Relaxed structures from a DFT study of tBuNH2 adsorbed on Si(100)-(2×1), with one OH and one H on each dimer, and every OH on the same side of the row

They can include metastable forms and reference structures, such as a clean host or a free molecule. Learned potentials proposed many of the starting structures, and made any amorphous part.

A slab (C4H35NO4Si56), relaxed in r2SCAN+rVV10 with the first 32 atoms held:
100
Lattice="10.8715 0 0 0 10.8715 0 0 0 32" pbc="T T F"
H 0.806 0.806 5.006
H 6.239 0.804 5
H 1.912 1.912 5.006
H 7.35 1.914 5
H 3.524 3.524 5.006
H 8.957 3.522 5
H 4.63 4.63 5.006
H 10.068 4.632 5
H 0.804 6.239 5
H 6.242 6.242 5.006
H 7.348 7.348 5.006
H 1.914 7.35 5
H 3.522 8.957 5
H 8.959 8.959 5.006
H 4.632 10.068 5
H 10.066 10.066 5.006
Si 0 0 5.928
Si 5.436 0 5.928
Si 2.718 2.718 5.928
Si 8.154 2.718 5.928
Si 0 5.436 5.928
Si 5.436 5.436 5.928
Si 2.718 8.154 5.928
Si 8.154 8.154 5.928
Si 4.077 1.359 7.287
Si 9.513 1.359 7.287
Si 1.359 4.077 7.287
Si 6.795 4.077 7.287
Si 4.077 6.795 7.287
Si 9.513 6.795 7.287
Si 1.359 9.513 7.287
Si 6.795 9.513 7.287
Si 8.13 0.022 8.645
Si 5.452 2.692 8.643
Si 10.851 2.741 8.645
Si 8.183 5.417 8.643
Si 2.694 5.457 8.644
Si 0.018 8.126 8.643
Si 5.414 8.179 8.644
Si 2.743 10.858 8.644
Si 1.367 1.369 9.927
Si 4.064 4.065 9.923
Si 6.806 6.803 9.917
Si 9.507 9.505 9.92
Si 6.789 1.357 10.079
Si 9.519 4.081 10.082
Si 1.352 6.788 10.08
Si 4.082 9.523 10.078
Si 5.465 5.407 11.206
Si 0.023 10.846 11.216
Si 2.708 2.727 11.278
Si 8.149 8.159 11.264
Si 5.435 0.004 11.493
Si 8.161 2.71 11.462
Si 0.01 5.425 11.499
Si 2.717 8.157 11.454
Si 4.159 6.708 12.641
Si 9.604 1.271 12.665
Si 4 1.428 12.748
Si 6.732 4.13 12.72
Si 9.449 6.864 12.733
Si 1.302 9.576 12.726
Si 1.413 3.999 12.799
Si 6.859 9.453 12.769
Si 4.935 3.228 13.947
Si 3.25 4.968 13.933
Si 7.637 5.941 13.921
Si 5.9 7.624 13.919
Si 10.372 8.664 13.937
Si 8.677 10.399 13.946
Si 2.204 0.499 13.957
Si 0.452 2.177 13.997
H 2.582 0.104 15.348
H 7.972 5.584 15.337
H 10.742 8.294 15.34
H 5.312 2.882 15.351
O 5.273 7.899 15.448
O 8.268 0.013 15.483
O 10.762 2.474 15.504
O 2.884 5.539 15.467
H 8.83 0.717 15.832
H 10.801 3.466 15.815
H 3.467 6.253 15.758
H 10.159 5.532 15.878
H 0.915 5.353 16
H 5.783 8.472 16.028
N 0.02 4.961 16.294
H 9.368 3.389 17.808
H 8.624 4.994 17.751
C 10.794 5.017 17.774
H 10.09 7.069 17.853
H 0.997 3.148 17.981
H 2.033 4.581 18.007
H 0.977 6.904 17.954
C 9.45 4.415 18.172
C 1.07 4.179 18.331
C 0.028 6.46 18.264
H 9.341 4.41 19.257
H 1.045 4.179 19.421
H 10.84 6.509 19.354

A slab (C4H35NO4Si56), relaxed in r2SCAN+rVV10 with the first 32 atoms held:
100
Lattice="10.8715 0 0 0 10.8715 0 0 0 32" pbc="T T F"
H 0.806 0.806 5.006
H 6.239 0.804 5
H 1.912 1.912 5.006
H 7.35 1.914 5
H 3.524 3.524 5.006
H 8.957 3.522 5
H 4.63 4.63 5.006
H 10.068 4.632 5
H 0.804 6.239 5
H 6.242 6.242 5.006
H 7.348 7.348 5.006
H 1.914 7.35 5
H 3.522 8.957 5
H 8.959 8.959 5.006
H 4.632 10.068 5
H 10.066 10.066 5.006
Si 0 0 5.928
Si 5.436 0 5.928
Si 2.718 2.718 5.928
Si 8.154 2.718 5.928
Si 0 5.436 5.928
Si 5.436 5.436 5.928
Si 2.718 8.154 5.928
Si 8.154 8.154 5.928
Si 4.077 1.359 7.287
Si 9.513 1.359 7.287
Si 1.359 4.077 7.287
Si 6.795 4.077 7.287
Si 4.077 6.795 7.287
Si 9.513 6.795 7.287
Si 1.359 9.513 7.287
Si 6.795 9.513 7.287
Si 8.133 0.024 8.645
Si 5.465 2.699 8.643
Si 10.848 2.739 8.644
Si 8.171 5.409 8.642
Si 2.696 5.461 8.644
Si 0.025 8.14 8.644
Si 5.411 8.176 8.645
Si 2.734 10.846 8.643
Si 1.346 1.348 9.923
Si 4.087 4.085 9.918
Si 6.788 6.787 9.92
Si 9.52 9.523 9.927
Si 6.8 1.364 10.082
Si 9.505 4.071 10.08
Si 1.363 6.805 10.078
Si 4.071 9.511 10.079
Si 2.746 2.69 11.206
Si 8.177 8.129 11.216
Si 10.861 0.009 11.278
Si 5.431 5.442 11.264
Si 8.163 2.708 11.499
Si 10.87 5.439 11.455
Si 2.717 8.158 11.494
Si 5.442 10.864 11.463
Si 1.44 3.99 12.642
Si 4.013 1.412 12.72
Si 6.73 4.146 12.734
Si 9.456 6.859 12.726
Si 6.886 9.425 12.665
Si 1.282 9.582 12.748
Si 9.566 1.28 12.799
Si 4.141 6.736 12.769
Si 2.217 0.51 13.947
Si 0.531 2.249 13.934
Si 4.917 3.224 13.92
Si 3.181 4.908 13.919
Si 7.654 5.946 13.937
Si 5.959 7.681 13.946
Si 10.358 8.652 13.957
Si 8.606 10.33 13.999
H 5.25 2.867 15.337
H 8.026 5.578 15.339
H 10.736 8.257 15.348
H 2.593 0.163 15.351
O 2.554 5.184 15.447
O 0.161 2.817 15.468
O 5.551 8.167 15.483
O 8.046 10.626 15.506
H 8.08 0.747 15.816
H 7.439 2.812 15.84
H 0.743 3.53 15.763
H 6.114 8.87 15.832
H 9.062 2.636 16.007
H 3.062 5.762 16.024
N 8.159 2.249 16.285
H 5.854 2.297 17.684
H 6.604 0.697 17.787
C 8.022 2.333 17.76
H 7.302 4.381 17.777
H 9.058 4.231 17.932
H 9.102 0.477 18.03
C 6.672 1.73 18.135
H 10.127 1.917 18.056
C 8.103 3.787 18.224
C 9.159 1.514 18.363
H 6.536 1.743 19.217
H 8.012 3.857 19.31
H 9.106 1.536 19.452

A slab (C4H35NO4Si56), relaxed in r2SCAN+rVV10 with the first 32 atoms held:
100
Lattice="10.8715 0 0 0 10.8715 0 0 0 32" pbc="T T F"
H 0.806 0.806 5.006
H 6.239 0.804 5
H 1.912 1.912 5.006
H 7.35 1.914 5
H 3.524 3.524 5.006
H 8.957 3.522 5
H 4.63 4.63 5.006
H 10.068 4.632 5
H 0.804 6.239 5
H 6.242 6.242 5.006
H 7.348 7.348 5.006
H 1.914 7.35 5
H 3.522 8.957 5
H 8.959 8.959 5.006
H 4.632 10.068 5
H 10.066 10.066 5.006
Si 0 0 5.928
Si 5.436 0 5.928
Si 2.718 2.718 5.928
Si 8.154 2.718 5.928
Si 0 5.436 5.928
Si 5.436 5.436 5.928
Si 2.718 8.154 5.928
Si 8.154 8.154 5.928
Si 4.077 1.359 7.287
Si 9.513 1.359 7.287
Si 1.359 4.077 7.287
Si 6.795 4.077 7.287
Si 4.077 6.795 7.287
Si 9.513 6.795 7.287
Si 1.359 9.513 7.287
Si 6.795 9.513 7.287
Si 8.131 0.024 8.642
Si 5.454 2.697 8.644
Si 10.85 2.74 8.645
Si 8.182 5.411 8.643
Si 2.696 5.457 8.644
Si 0.021 8.128 8.643
Si 5.413 8.177 8.642
Si 2.736 10.857 8.646
Si 1.358 1.367 9.934
Si 4.067 4.07 9.928
Si 6.798 6.793 9.913
Si 9.513 9.514 9.916
Si 6.798 1.365 10.077
Si 9.518 4.075 10.085
Si 1.355 6.786 10.079
Si 4.077 9.518 10.073
Si 5.454 5.418 11.226
Si 8.16 8.148 11.233
Si 0.006 10.859 11.24
Si 2.709 2.725 11.271
Si 5.437 0.008 11.47
Si 8.166 2.708 11.482
Si 0.016 5.416 11.492
Si 2.719 8.152 11.458
Si 9.596 1.278 12.728
Si 4.013 1.427 12.732
Si 6.733 4.137 12.729
Si 4.146 6.71 12.68
Si 9.455 6.861 12.712
Si 6.859 9.442 12.712
Si 1.306 9.577 12.721
Si 1.417 3.991 12.792
Si 2.233 0.487 13.947
Si 4.926 3.23 13.94
Si 7.639 5.969 13.906
Si 5.907 7.651 13.912
Si 10.384 8.646 13.925
Si 8.661 10.339 13.927
Si 0.501 2.167 14.018
Si 3.224 4.96 13.962
H 2.616 0.09 15.337
H 5.302 2.858 15.34
H 7.987 5.659 15.33
H 10.729 8.287 15.335
O 2.82 5.455 15.493
O 5.364 8.001 15.452
O 8.15 10.671 15.492
O 0.07 2.423 15.572
H 8.044 3.691 15.721
H 9.954 2.604 15.755
H 3.364 6.166 15.848
H 7.769 2.093 15.901
H 5.902 8.623 15.952
H 8.858 0.067 16.088
N 8.389 2.851 16.18
H 9.024 5.09 17.518
H 6.593 4.334 17.624
C 8.334 3.04 17.652
H 10.324 3.902 17.684
H 6.21 2.621 17.834
H 9.77 1.446 17.95
C 9.313 4.156 18.006
H 8.068 0.924 18.053
C 6.92 3.407 18.101
C 8.771 1.726 18.294
H 9.318 4.326 19.083
H 6.879 3.55 19.184
H 8.801 1.823 19.38

A slab (C4H35NO4Si56), relaxed in r2SCAN+rVV10 with the first 32 atoms held:
100
Lattice="10.8715 0 0 0 10.8715 0 0 0 32" pbc="T T F"
H 0.806 0.806 5.006
H 6.239 0.804 5
H 1.912 1.912 5.006
H 7.35 1.914 5
H 3.524 3.524 5.006
H 8.957 3.522 5
H 4.63 4.63 5.006
H 10.068 4.632 5
H 0.804 6.239 5
H 6.242 6.242 5.006
H 7.348 7.348 5.006
H 1.914 7.35 5
H 3.522 8.957 5
H 8.959 8.959 5.006
H 4.632 10.068 5
H 10.066 10.066 5.006
Si 0 0 5.928
Si 5.436 0 5.928
Si 2.718 2.718 5.928
Si 8.154 2.718 5.928
Si 0 5.436 5.928
Si 5.436 5.436 5.928
Si 2.718 8.154 5.928
Si 8.154 8.154 5.928
Si 4.077 1.359 7.287
Si 9.513 1.359 7.287
Si 1.359 4.077 7.287
Si 6.795 4.077 7.287
Si 4.077 6.795 7.287
Si 9.513 6.795 7.287
Si 1.359 9.513 7.287
Si 6.795 9.513 7.287
Si 8.13 0.021 8.644
Si 5.449 2.693 8.644
Si 10.851 2.743 8.645
Si 8.184 5.419 8.643
Si 2.692 5.457 8.644
Si 0.017 8.125 8.643
Si 5.415 8.178 8.643
Si 2.743 10.859 8.644
Si 1.368 1.373 9.926
Si 4.059 4.065 9.925
Si 6.808 6.806 9.92
Si 9.504 9.501 9.921
Si 6.789 1.356 10.076
Si 9.523 4.086 10.082
Si 1.349 6.785 10.081
Si 4.082 9.52 10.075
Si 5.464 5.407 11.201
Si 0.026 10.844 11.206
Si 2.701 2.732 11.287
Si 8.15 8.158 11.275
Si 2.715 8.154 11.45
Si 5.439 -0.001 11.489
Si 8.161 2.715 11.453
Si 0.009 5.427 11.512
Si 9.599 1.269 12.646
Si 4.158 6.706 12.636
Si 4.006 1.423 12.736
Si 6.736 4.134 12.713
Si 1.3 9.573 12.719
Si 1.408 4.002 12.825
Si 9.447 6.864 12.75
Si 6.857 9.456 12.779
Si 2.212 0.494 13.94
Si 4.944 3.218 13.931
Si 3.269 4.961 13.934
Si 7.633 5.937 13.931
Si 5.897 7.617 13.917
Si 10.371 8.673 13.939
Si 8.681 10.408 13.945
Si 0.443 2.152 13.985
H 2.581 0.105 15.337
H 5.314 2.874 15.34
H 7.938 5.572 15.347
H 10.748 8.337 15.346
O 5.254 7.878 15.445
O 8.31 0.059 15.48
O 10.688 2.353 15.49
O 2.978 5.512 15.493
H 3.556 6.243 15.749
H 8.897 0.764 15.788
H 5.779 8.413 16.047
H 10.116 4.918 16.081
H 0.414 2.831 16.178
H 0.574 6.072 16.271
H 2.029 4.198 16.76
C 10.659 5.532 16.801
N 1.287 3.685 17.235
H 9.966 6.261 17.224
H 1.728 3.091 17.931
H 9.608 3.259 17.896
C 0.386 4.659 17.9
H 1.957 6.068 18.388
C 10.164 3.869 18.61
C 1.16 5.521 18.897
H 9.466 4.545 19.106
H 10.59 3.209 19.371
H 0.503 6.248 19.378
H 1.611 4.903 19.678
